Relaxed structures from a DFT study of interstitial H at the I3 (T2) stacking fault on (0001) in Si (P63/mmc)

They can include metastable forms and reference structures, such as a clean host or a free molecule. Learned potentials proposed many of the starting structures, and made any amorphous part.

A guest at one site (HSi240, charge +1, net moment 0.7 μB), relaxed in r2SCAN:
241
Lattice="11.4965 -6.6375 0 0 13.275 0 0 0 31.66" pbc="T T T"
Si 5.75 -3.317 0.025
Si 9.582 -3.317 0.025
Si 0.002 0.002 0.024
Si 3.834 0.002 0.025
Si 7.666 0.002 0.025
Si 1.918 3.321 0.025
Si 5.75 3.321 0.026
Si 9.582 3.321 0.024
Si 0.002 6.639 0.025
Si 3.834 6.639 0.025
Si 7.666 6.639 0.024
Si 1.918 9.958 0.025
Si 5.754 -3.315 2.393
Si 9.586 -3.315 2.393
Si 0.005 0.004 2.392
Si 3.838 0.004 2.393
Si 7.67 0.004 2.393
Si 1.922 3.323 2.393
Si 5.754 3.323 2.394
Si 9.585 3.323 2.392
Si 0.006 6.641 2.393
Si 3.838 6.641 2.393
Si 7.67 6.641 2.392
Si 1.921 9.96 2.393
Si 7.667 -4.423 3.195
Si 1.919 -1.104 3.195
Si 5.751 -1.104 3.196
Si 9.583 -1.104 3.195
Si 0.003 2.215 3.195
Si 3.835 2.215 3.196
Si 7.667 2.215 3.197
Si 1.919 5.534 3.196
Si 5.752 5.534 3.197
Si 9.583 5.533 3.195
Si 0.002 8.853 3.195
Si 3.835 8.852 3.195
Si 7.67 -4.422 5.564
Si 1.922 -1.102 5.564
Si 5.754 -1.102 5.564
Si 9.586 -1.102 5.563
Si 0.006 2.217 5.564
Si 3.838 2.216 5.565
Si 7.671 2.218 5.566
Si 1.922 5.535 5.564
Si 5.755 5.535 5.566
Si 9.585 5.535 5.563
Si 0.005 8.855 5.564
Si 3.838 8.854 5.563
Si 5.757 -3.314 6.365
Si 9.588 -3.313 6.365
Si 0.008 0.005 6.364
Si 3.841 0.005 6.367
Si 7.674 0.006 6.366
Si 1.925 3.325 6.367
Si 5.757 3.325 6.368
Si 9.59 3.326 6.37
Si 0.008 6.644 6.365
Si 3.842 6.644 6.366
Si 7.675 6.643 6.37
Si 1.924 9.961 6.365
Si 5.76 -3.312 8.732
Si 9.59 -3.313 8.733
Si 0.011 0.007 8.731
Si 3.844 0.006 8.735
Si 7.679 0.009 8.734
Si 1.926 3.327 8.736
Si 5.759 3.326 8.737
Si 9.592 3.329 8.74
Si 0.011 6.645 8.732
Si 3.846 6.647 8.734
Si 7.678 6.643 8.74
Si 1.925 9.962 8.733
Si 7.672 -4.42 9.537
Si 1.923 -1.101 9.532
Si 5.762 -1.101 9.532
Si 9.592 -1.102 9.535
Si 0.007 2.217 9.532
Si 3.84 2.218 9.537
Si 7.674 2.22 9.539
Si 1.927 5.541 9.532
Si 5.759 5.537 9.539
Si 9.595 5.54 9.548
Si 0.008 8.855 9.537
Si 3.841 8.858 9.535
Si 7.674 -4.419 11.908
Si 1.925 -1.104 11.9
Si 5.769 -1.102 11.9
Si 9.593 -1.101 11.905
Si 0.005 2.22 11.901
Si 3.842 2.219 11.908
Si 7.677 2.222 11.91
Si 1.929 5.548 11.901
Si 5.762 5.538 11.91
Si 9.602 5.545 11.924
Si 0.01 8.857 11.908
Si 3.842 8.859 11.905
Si 5.76 -3.311 12.704
Si 9.59 -3.312 12.705
Si 0.033 0.02 12.728
Si 3.846 -0.003 12.681
Si 7.683 0.009 12.703
Si 1.92 3.334 12.681
Si 5.76 3.326 12.705
Si 9.596 3.331 12.709
Si 0.012 6.645 12.704
Si 7.682 6.646 12.709
Si 3.849 6.651 12.703
Si 1.926 9.962 12.705
Si 3.881 -0.045 15.021
Si 1.9 3.385 15.022
Si 5.764 -3.313 15.056
Si 9.577 -3.316 15.059
Si 0.053 0.032 15.086
Si 7.698 0.015 15.054
Si 5.739 3.314 15.055
Si 9.591 3.344 15.06
Si 0.012 6.649 15.056
Si 7.69 6.636 15.06
Si 3.861 6.66 15.054
Si 1.916 9.953 15.059
Si 5.768 1.092 15.835
Si 3.829 4.451 15.835
Si 9.614 -5.524 15.864
Si 7.672 -2.198 15.853
Si 11.48 -2.195 15.854
Si 9.606 1.128 15.854
Si 7.662 4.425 15.854
Si 1.932 7.744 15.853
Si 5.779 7.756 15.854
Si 3.838 11.041 15.854
Si 0.022 11.089 15.864
Si 2.13 1.231 15.951
H 3.365 1.943 16.708
Si 7.654 -2.219 18.226
Si 11.486 -2.213 18.227
Si 5.72 1.101 18.209
Si 9.562 1.097 18.226
Si 3.813 4.405 18.209
Si 7.655 4.421 18.227
Si 11.483 4.409 18.236
Si 1.904 7.739 18.226
Si 5.731 7.734 18.226
Si 9.559 7.742 18.236
Si 3.825 11.055 18.227
Si 1.861 1.076 18.302
Si 9.57 -3.32 19.024
Si 3.812 -0.011 19.029
Si 7.638 -0.007 19.015
Si 11.481 -0.002 19.021
Si 1.895 3.308 19.029
Si 5.734 3.312 19.01
Si 9.565 3.305 19.022
Si 3.812 6.62 19.015
Si 7.644 6.632 19.022
Si 1.908 9.949 19.024
Si 5.738 9.945 19.021
Si 11.443 6.608 19.055
Si 9.57 -3.321 21.376
Si 3.824 -0.009 21.379
Si 7.652 -0.004 21.369
Si 11.487 -0.003 21.374
Si 1.903 3.318 21.38
Si 5.737 3.313 21.365
Si 9.569 3.313 21.375
Si 3.822 6.631 21.369
Si 7.653 6.632 21.375
Si 11.476 6.627 21.401
Si 1.908 9.95 21.376
Si 5.74 9.951 21.374
Si 11.484 -4.429 22.174
Si 5.74 -1.113 22.173
Si 9.569 -1.109 22.168
Si 3.821 2.207 22.167
Si 7.651 2.207 22.166
Si 11.485 2.208 22.17
Si 1.905 5.529 22.173
Si 5.736 5.524 22.167
Si 9.56 5.521 22.183
Si 3.823 8.843 22.168
Si 7.654 8.844 22.17
Si 1.905 12.161 22.174
Si 11.488 -4.428 24.544
Si 5.741 -1.111 24.543
Si 9.572 -1.109 24.54
Si 3.824 2.209 24.539
Si 7.655 2.208 24.539
Si 11.488 2.209 24.542
Si 1.907 5.529 24.543
Si 5.739 5.527 24.539
Si 3.825 8.845 24.54
Si 7.657 8.846 24.542
Si 1.908 12.164 24.544
Si 9.568 5.525 24.551
Si 9.574 -3.32 25.343
Si 3.827 -0.002 25.342
Si 7.658 -0.002 25.342
Si 11.49 -0.002 25.343
Si 1.911 3.317 25.342
Si 5.742 3.316 25.341
Si 9.573 3.313 25.345
Si 3.826 6.635 25.343
Si 7.655 6.635 25.345
Si 11.489 6.634 25.344
Si 1.911 9.953 25.343
Si 5.743 9.953 25.343
Si 9.577 -3.319 27.711
Si 3.829 0 27.711
Si 7.661 -0.001 27.711
Si 11.493 -0.001 27.711
Si 1.914 3.318 27.711
Si 5.745 3.318 27.71
Si 9.577 3.316 27.713
Si 3.829 6.637 27.711
Si 7.66 6.637 27.713
Si 11.493 6.637 27.712
Si 1.913 9.955 27.711
Si 5.745 9.955 27.711
Si 11.491 -4.427 28.513
Si 5.743 -1.108 28.513
Si 9.575 -1.108 28.514
Si 3.827 2.211 28.513
Si 7.658 2.21 28.514
Si 11.491 2.21 28.514
Si 1.911 5.529 28.513
Si 5.742 5.529 28.514
Si 9.574 5.529 28.513
Si 3.827 8.848 28.514
Si 7.659 8.848 28.514
Si 1.911 12.167 28.513
Si 7.663 -4.425 30.882
Si 11.495 -4.425 30.882
Si 1.915 -1.106 30.881
Si 5.747 -1.106 30.882
Si 9.579 -1.106 30.882
Si 3.831 2.213 30.882
Si 7.662 2.212 30.882
Si 11.495 2.212 30.882
Si 1.915 5.531 30.882
Si 5.747 5.531 30.882
Si 9.579 5.531 30.881
Si 3.831 8.85 30.882

A guest at one site (HSi240, charge +1), relaxed in r2SCAN:
241
Lattice="11.4965 -6.6375 0 0 13.275 0 0 0 31.66" pbc="T T T"
Si 5.748 -3.315 0.017
Si 9.58 -3.315 0.018
Si 0 0.004 0.018
Si 3.831 0.003 0.018
Si 7.663 0.004 0.016
Si 1.916 3.322 0.018
Si 5.748 3.323 0.017
Si 9.58 3.323 0.019
Si 0 6.642 0.015
Si 3.833 6.642 0.016
Si 7.665 6.64 0.018
Si 1.916 9.961 0.019
Si 5.747 -3.312 2.386
Si 9.579 -3.313 2.389
Si 0 0.006 2.389
Si 3.831 0.004 2.388
Si 7.663 0.008 2.386
Si 1.916 3.325 2.389
Si 5.749 3.325 2.386
Si 9.581 3.327 2.39
Si 0 6.645 2.384
Si 3.833 6.645 2.386
Si 7.665 6.642 2.388
Si 1.915 9.964 2.39
Si 7.662 -4.42 3.182
Si 1.914 -1.098 3.191
Si 5.748 -1.1 3.185
Si 9.58 -1.097 3.18
Si 0 2.218 3.186
Si 3.834 2.218 3.182
Si 7.665 2.22 3.185
Si 1.916 5.54 3.18
Si 5.748 5.538 3.185
Si 9.582 5.539 3.191
Si 0 8.857 3.185
Si 3.832 8.858 3.185
Si 9.578 -1.09 5.548
Si 1.918 5.547 5.548
Si 7.659 -4.42 5.551
Si 1.913 -1.097 5.564
Si 5.748 -1.098 5.555
Si 0 2.225 5.558
Si 3.837 2.218 5.551
Si 7.664 2.223 5.555
Si 5.749 5.539 5.555
Si 9.583 5.541 5.564
Si 0 8.858 5.556
Si 3.833 8.86 5.555
Si 9.572 -3.303 6.335
Si 1.924 3.334 6.335
Si 5.748 -3.31 6.354
Si 0 0.015 6.37
Si 3.831 0.007 6.356
Si 7.662 0.011 6.352
Si 5.748 3.328 6.354
Si 9.581 3.325 6.355
Si 0 6.645 6.352
Si 3.834 6.648 6.352
Si 7.664 6.644 6.356
Si 1.915 9.963 6.355
Si 5.748 -3.309 8.724
Si 9.555 -3.289 8.698
Si 3.835 0.004 8.728
Si 7.659 0.015 8.722
Si 1.941 3.349 8.698
Si 5.748 3.328 8.724
Si 9.583 3.32 8.725
Si 0 6.645 8.722
Si 7.661 6.642 8.728
Si 3.837 6.653 8.722
Si 1.913 9.958 8.725
Si 0 0.013 8.753
Si 0 2.268 9.447
Si 7.663 -4.42 9.52
Si 1.918 -1.106 9.525
Si 5.751 -1.099 9.529
Si 9.574 -1.087 9.521
Si 3.833 2.218 9.52
Si 7.662 2.223 9.528
Si 5.745 5.538 9.529
Si 9.578 5.532 9.525
Si 1.923 5.551 9.521
Si 0 8.853 9.529
Si 3.834 8.861 9.528
Si 0 2.587 11.775
Si 5.745 -1.112 11.901
Si 9.565 -1.067 11.895
Si 3.837 2.207 11.89
Si 7.643 2.199 11.899
Si 5.751 5.526 11.901
Si 9.517 5.466 11.894
Si 1.931 5.57 11.895
Si 0 8.843 11.9
Si 3.852 8.837 11.899
Si 7.66 8.845 11.89
Si 1.979 12.104 11.894
H 11.492 -5.552 12.259
Si 5.751 -3.32 12.708
Si 9.521 -3.263 12.723
Si 3.84 0.003 12.718
Si 7.644 0.003 12.711
Si 5.745 3.318 12.708
Si 9.563 3.268 12.717
Si 1.975 3.373 12.724
Si -0.001 6.638 12.709
Si 3.851 6.641 12.711
Si 7.656 6.641 12.718
Si 1.932 9.906 12.717
Si -0.001 12.885 12.839
Si 9.586 -3.319 15.074
Si 3.841 -0.011 15.067
Si 7.663 -0.009 15.063
Si 1.911 3.318 15.074
Si 5.746 3.309 15.061
Si 9.572 3.303 15.069
Si 0 6.637 15.061
Si 3.833 6.628 15.063
Si 7.656 6.627 15.067
Si 1.924 9.941 15.069
Si 5.75 9.946 15.061
Si 0 13.245 15.141
Si 7.661 -2.221 15.863
Si 1.931 1.1 15.859
Si 5.752 1.1 15.863
Si 9.577 1.093 15.864
Si 0 4.429 15.865
Si 3.835 4.417 15.863
Si 7.66 4.415 15.862
Si 1.919 7.731 15.864
Si 5.744 7.737 15.863
Si 9.565 7.738 15.859
Si 0 11.017 15.888
Si 3.836 11.052 15.862
Si 7.663 -2.219 18.236
Si 1.917 1.101 18.236
Si 5.749 1.1 18.236
Si 9.579 1.097 18.237
Si 0 4.42 18.238
Si 3.833 4.419 18.236
Si 7.663 4.418 18.235
Si 1.917 7.734 18.237
Si 5.747 7.738 18.236
Si 9.579 7.738 18.236
Si 3.833 11.056 18.235
Si 0 11.046 18.257
Si 9.58 -3.324 19.029
Si 3.833 -0.006 19.028
Si 7.663 -0.007 19.03
Si 1.916 3.314 19.028
Si 5.748 3.312 19.029
Si 9.574 3.308 19.035
Si 0 6.632 19.031
Si 3.833 6.631 19.03
Si 7.663 6.631 19.028
Si 1.922 9.945 19.035
Si 5.748 9.95 19.029
Si 0 13.268 19.027
Si 9.58 -3.324 21.381
Si 3.831 -0.005 21.381
Si 7.663 -0.005 21.382
Si 1.916 3.314 21.381
Si 5.748 3.314 21.382
Si 9.578 3.312 21.386
Si 0 6.632 21.383
Si 3.832 6.632 21.382
Si 7.664 6.633 21.381
Si 1.918 9.95 21.386
Si 5.748 9.952 21.382
Si 0 13.271 21.38
Si 5.747 -1.111 22.174
Si 9.58 -1.111 22.175
Si 0 2.208 22.174
Si 3.832 2.208 22.174
Si 7.662 2.207 22.177
Si 1.916 5.527 22.175
Si 5.749 5.527 22.174
Si 9.58 5.527 22.174
Si 0 8.845 22.175
Si 3.834 8.844 22.177
Si 7.664 8.846 22.174
Si 1.916 12.164 22.174
Si 5.748 -1.108 24.546
Si 9.58 -1.108 24.546
Si 0 2.211 24.546
Si 3.832 2.211 24.546
Si 7.664 2.21 24.547
Si 1.916 5.529 24.546
Si 5.749 5.529 24.546
Si 9.581 5.53 24.545
Si 0 8.848 24.547
Si 3.833 8.848 24.547
Si 7.664 8.848 24.546
Si 1.916 12.167 24.545
Si 9.58 -3.321 25.343
Si 3.832 -0.002 25.343
Si 7.664 -0.002 25.343
Si 1.916 3.317 25.343
Si 5.747 3.317 25.343
Si 9.58 3.317 25.343
Si 0 6.635 25.343
Si 3.832 6.635 25.343
Si 7.664 6.636 25.343
Si 1.916 9.955 25.343
Si 5.748 9.955 25.343
Si 0 13.273 25.343
Si 5.748 -3.318 27.713
Si 9.58 -3.318 27.713
Si 0 0.001 27.713
Si 3.832 0.001 27.713
Si 7.664 0.001 27.713
Si 1.916 3.319 27.713
Si 5.748 3.319 27.713
Si 9.58 3.32 27.712
Si 0 6.638 27.713
Si 3.832 6.638 27.713
Si 7.664 6.638 27.713
Si 1.916 9.957 27.712
Si 7.664 -4.424 28.511
Si 1.916 -1.105 28.51
Si 5.748 -1.105 28.51
Si 9.58 -1.105 28.51
Si 0 2.214 28.51
Si 3.832 2.213 28.511
Si 7.664 2.214 28.51
Si 1.916 5.532 28.51
Si 5.748 5.533 28.51
Si 9.581 5.533 28.51
Si 0 8.852 28.51
Si 3.832 8.851 28.51
Si 7.664 -4.422 30.881
Si 1.915 -1.103 30.88
Si 5.748 -1.102 30.88
Si 9.58 -1.103 30.88
Si 0 2.216 30.881
Si 3.832 2.216 30.881
Si 7.665 2.217 30.88
Si 1.916 5.535 30.88
Si 5.749 5.535 30.88
Si 9.581 5.535 30.88
Si 0 8.855 30.88
Si 3.832 8.854 30.88

A guest at one site (HSi240, charge +1, net moment 0.6 μB), relaxed in r2SCAN:
241
Lattice="11.4965 -6.6375 0 0 13.275 0 0 0 31.66" pbc="T T T"
Si 9.579 -3.319 0.023
Si 3.809 -0.003 0.044
Si 7.652 -0.01 0.026
Si 11.491 -0.004 0.023
Si 1.904 3.296 0.044
Si 5.747 3.316 0.023
Si 9.575 3.302 0.014
Si 3.82 6.628 0.026
Si 7.649 6.637 0.014
Si 5.745 9.95 0.023
Si 1.917 9.951 0.023
H 1.511 0.869 1.552
Si 0.271 0.153 2.271
Si 5.763 -3.3 2.392
Si 9.57 -3.301 2.392
Si 3.864 -0.016 2.413
Si 7.704 0.026 2.393
Si 5.753 3.319 2.392
Si 1.921 3.35 2.413
Si 9.614 3.353 2.381
Si 0.026 6.637 2.392
Si 7.713 6.645 2.381
Si 3.877 6.654 2.393
Si 1.929 9.934 2.392
Si 7.664 -4.422 3.194
Si 11.485 -4.352 3.234
Si 5.793 -1.089 3.201
Si 9.601 -1.095 3.198
Si 3.827 2.207 3.2
Si 7.683 2.242 3.195
Si 5.785 5.529 3.195
Si 1.956 5.558 3.201
Si 9.65 5.569 3.166
Si 0.005 8.844 3.194
Si 3.854 8.858 3.198
Si 1.976 12.118 3.234
Si 9.603 5.542 5.535
Si 7.674 -4.418 5.564
Si 1.932 -1.115 5.59
Si 5.769 -1.099 5.568
Si 9.595 -1.101 5.567
Si 0.003 2.226 5.59
Si 3.843 2.216 5.566
Si 7.679 2.222 5.562
Si 1.935 5.542 5.568
Si 5.767 5.535 5.562
Si 0.013 8.851 5.564
Si 3.846 8.856 5.567
Si 5.763 -3.311 6.37
Si 9.586 -3.308 6.381
Si 0.017 0.007 6.372
Si 3.852 0.006 6.372
Si 7.684 0.011 6.37
Si 1.933 3.33 6.372
Si 5.763 3.325 6.366
Si 9.6 3.331 6.358
Si 0.017 6.643 6.37
Si 3.854 6.646 6.37
Si 7.687 6.645 6.358
Si 1.93 9.952 6.381
Si 5.763 -3.312 8.739
Si 9.589 -3.311 8.746
Si 0.016 0.007 8.74
Si 3.849 0.005 8.739
Si 7.681 0.009 8.738
Si 1.931 3.327 8.739
Si 5.763 3.325 8.735
Si 9.599 3.329 8.73
Si 0.015 6.643 8.739
Si 3.851 6.644 8.738
Si 7.685 6.645 8.73
Si 1.93 9.956 8.746
Si 7.674 -4.422 9.542
Si 1.93 -1.103 9.539
Si 5.764 -1.1 9.539
Si 9.593 -1.099 9.542
Si 0.012 2.219 9.539
Si 3.845 2.217 9.539
Si 7.679 2.221 9.534
Si 1.931 5.538 9.539
Si 5.765 5.536 9.534
Si 9.594 5.536 9.539
Si 0.01 8.853 9.542
Si 3.847 8.854 9.542
Si 7.674 -4.423 11.912
Si 1.926 -1.103 11.91
Si 5.759 -1.103 11.91
Si 9.591 -1.102 11.912
Si 0.01 2.216 11.91
Si 3.843 2.216 11.909
Si 7.676 2.217 11.906
Si 1.927 5.535 11.91
Si 5.76 5.535 11.906
Si 9.591 5.535 11.91
Si 0.009 8.853 11.912
Si 3.843 8.853 11.912
Si 5.76 -3.315 12.706
Si 9.591 -3.315 12.705
Si 0.011 0.004 12.705
Si 3.844 0.004 12.705
Si 7.676 0.005 12.705
Si 1.928 3.323 12.705
Si 5.76 3.323 12.703
Si 9.591 3.323 12.706
Si 0.012 6.641 12.706
Si 3.845 6.641 12.705
Si 7.676 6.641 12.706
Si 1.927 9.96 12.705
Si 5.755 -3.318 15.058
Si 9.587 -3.318 15.057
Si 0.006 0.001 15.057
Si 3.838 0.001 15.056
Si 7.67 0.002 15.056
Si 1.922 3.32 15.056
Si 5.755 3.32 15.055
Si 9.586 3.32 15.058
Si 0.006 6.638 15.058
Si 3.839 6.638 15.056
Si 7.671 6.638 15.058
Si 1.922 9.957 15.057
Si 9.587 -5.53 15.852
Si 3.839 -2.211 15.852
Si 7.672 -2.211 15.852
Si 1.923 1.108 15.852
Si 5.755 1.108 15.851
Si 9.587 1.108 15.852
Si 0.007 4.426 15.852
Si 3.839 4.426 15.851
Si 7.671 4.426 15.853
Si 1.924 7.745 15.852
Si 5.755 7.745 15.852
Si 0.007 11.064 15.852
Si 9.584 -5.532 18.225
Si 3.835 -2.213 18.224
Si 7.668 -2.213 18.224
Si 1.919 1.105 18.224
Si 5.751 1.105 18.224
Si 9.584 1.105 18.225
Si 0.003 4.424 18.224
Si 3.835 4.424 18.224
Si 7.667 4.424 18.225
Si 1.919 7.743 18.224
Si 5.751 7.743 18.225
Si 0.003 11.062 18.225
Si 5.749 -3.32 19.019
Si 9.582 -3.321 19.02
Si 0.002 -0.002 19.02
Si 3.834 -0.002 19.02
Si 7.666 -0.002 19.019
Si 1.918 3.317 19.02
Si 5.749 3.317 19.019
Si 9.582 3.317 19.02
Si 0.002 6.635 19.019
Si 3.833 6.635 19.019
Si 7.666 6.636 19.02
Si 1.918 9.954 19.02
Si 5.749 -3.32 21.37
Si 9.582 -3.32 21.371
Si 0.002 -0.002 21.372
Si 3.834 -0.002 21.371
Si 7.665 -0.002 21.371
Si 1.918 3.317 21.371
Si 5.749 3.316 21.37
Si 9.582 3.317 21.372
Si 0.002 6.635 21.37
Si 3.833 6.635 21.371
Si 7.665 6.636 21.372
Si 1.918 9.954 21.371
Si 5.747 -1.109 22.168
Si 9.58 -1.109 22.167
Si 0 2.21 22.168
Si 3.831 2.209 22.168
Si 7.663 2.209 22.167
Si 1.915 5.528 22.168
Si 5.747 5.527 22.167
Si 9.58 5.528 22.168
Si 0 8.846 22.166
Si 3.832 8.846 22.167
Si 7.663 8.848 22.166
Si 1.916 12.166 22.168
Si 11.493 -4.43 24.539
Si 5.743 -1.111 24.539
Si 9.576 -1.111 24.538
Si 3.828 2.207 24.539
Si 7.658 2.205 24.537
Si 11.493 2.205 24.536
Si 1.912 5.525 24.539
Si 5.741 5.525 24.537
Si 9.575 5.526 24.538
Si 3.828 8.844 24.538
Si 7.659 8.847 24.536
Si 1.912 12.164 24.539
Si 9.577 -3.322 25.337
Si 3.83 -0.003 25.342
Si 7.661 -0.005 25.342
Si 11.495 -0.005 25.341
Si 1.915 3.314 25.342
Si 5.745 3.314 25.343
Si 9.577 3.311 25.333
Si 3.829 6.633 25.342
Si 7.659 6.635 25.333
Si 11.494 6.633 25.34
Si 1.914 9.951 25.337
Si 5.745 9.953 25.341
Si 9.575 -3.321 27.704
Si 3.829 -0.004 27.711
Si 7.659 -0.006 27.711
Si 11.494 -0.006 27.71
Si 1.914 3.314 27.711
Si 5.742 3.312 27.712
Si 9.575 3.307 27.699
Si 3.827 6.631 27.711
Si 7.654 6.635 27.699
Si 11.493 6.633 27.708
Si 1.914 9.948 27.704
Si 5.744 9.953 27.71
Si 11.486 -4.427 28.507
Si 5.74 -1.113 28.518
Si 9.574 -1.111 28.512
Si 3.823 2.205 28.522
Si 7.657 2.205 28.512
Si 11.491 2.206 28.508
Si 1.909 5.524 28.518
Si 5.74 5.525 28.512
Si 9.564 5.519 28.484
Si 3.827 8.843 28.512
Si 7.658 8.845 28.508
Si 1.911 12.157 28.507
Si 9.528 5.498 30.845
Si 11.481 -4.44 30.874
Si 5.725 -1.113 30.889
Si 9.569 -1.109 30.881
Si 3.825 2.206 30.894
Si 7.655 2.196 30.882
Si 11.495 2.206 30.877
Si 1.901 5.511 30.889
Si 5.732 5.527 30.882
Si 3.827 8.838 30.881
Si 7.66 8.848 30.877
Si 1.898 12.159 30.873
Si 11.44 6.602 31.607
